VMo4 (R-3m)

The starting structure is a guess, made by putting other elements into another crystal's structure, and relaxing or resizing it with learned potentials.

Method
Structure relaxed by r2SCAN in our DFT code. Relaxed separately: PBEsol (our DFT code).

Computing times, on virtual CPUs of a shared Intel Xeon server
Method | k-points | One run
r2SCAN (our DFT code) | 10×10×10 | 81 s on 1 CPU
PBEsol (our DFT code) | 10×10×10 | 44 s on 1 CPU
r2SCAN-L (VASP) | 10×10×10 | not given
r2SCAN+SOC (our DFT code) | 10×10×10 | 2.6 min on 1 CPU
HSE06 (our DFT code) | 8×8×8 | 84 s on 4 CPUs
HSEsol+SOC (our DFT code) | 8×8×8 | 3.3 min on 16 CPUs
PBEsol+DMFT (w2dynamics) | 12×12×12 | not given
One run is the wall time to compute the 5-atom cell from scratch, at fixed geometry with those k-points, plus any analysis of its bands, orbitals and charges, which differs between methods. DMFT's k-points and times are for primitive cells, which can have fewer atoms, and one run covers its bands and all the iterations of its loop.

The plasma energy is the unscreened one, from the bands' slopes on the Fermi surface, which was sampled on a fine grid of its own, and not on the k-mesh. It is not the plasmon's energy, which is shifted by transitions between bands. Among metals that have been measured, Drude fits to optical data mostly come within 10% of such values for simple and noble metals. They are up to about 40% lower for transition metals and their compounds, and lower still for strongly correlated ones. The mean over directions is a root mean square. The resistivity is only the part that phonons cause in a perfect, ordered crystal, by the Boltzmann equation with harmonic phonons and no thermal expansion. In tests, half of 74 compounds measured 1.1 to 2 times r2SCAN's value, or 1.2 to 2.1 times PBEsol's, in part from their defects. A quarter measured more, carbides often several times as much, and a few about a third less than was computed. The mean over directions is the inverse of the mean conductivity, and is near a polycrystal's value.

Structure
The crystal is trigonal, R-3m (No. 166, hexagonal axes), with a = 4.405 Å, c = 13.503 Å. Its sites are V 3a (0, 0, 0); Mo 6c (0, 0, 0.2009), 6c (0, 0, 0.3994).

Properties
Formation energy (eV/atom): r2SCAN gives −0.094, PBEsol gives −0.091
Volume per atom (Å³): r2SCAN gives 15.13, PBEsol gives 14.83
Resistivity from phonons at 300 K (mean over directions), in μΩ cm: r2SCAN gives 5.5, PBEsol gives 5.2
Drude plasma energy (mean over directions), in eV: r2SCAN gives 7.15, PBEsol gives 7.34

It has no band gap in r2SCAN, and the states at the Fermi level are mainly Mo d and V d. It has none in HSE06 or HSEsol+SOC either. Dynamical mean-field theory (PBEsol+DMFT in w2dynamics; U = 3.2 eV and J = 0.53 eV on Mo d; U = 4.9 eV and J = 0.64 eV on V d) describes the paramagnet at 600 K. Such results depend on U and J. The paramagnet is a Fermi liquid. It has a mass enhancement of 1.1 and no large unscreened d moment.

Stability
At 0 K, r2SCAN finds no imaginary vibration in a supercell of 320 atoms.